Relaxed crystal structures

CaYS2 (I41/amd), relaxed in r2SCAN:
{"group": "I4_1/amd", "origin": 1, "cell": {"a": 5.581, "c": 11.198}, "sites": [["Y", "4a", 0, 0, 0], ["Ca", "4b", 0, 0, 0.5], ["S", "8e", 0, 0, 0.2491]]}

NaThS2 (R-3m), relaxed in r2SCAN:
{"group": "R-3m", "cell": {"a": 4.01, "c": 20.566}, "sites": [["Na", "3a", 0, 0, 0], ["Th", "3b", 0, 0, 0.5], ["S", "6c", 0, 0, 0.248]]}
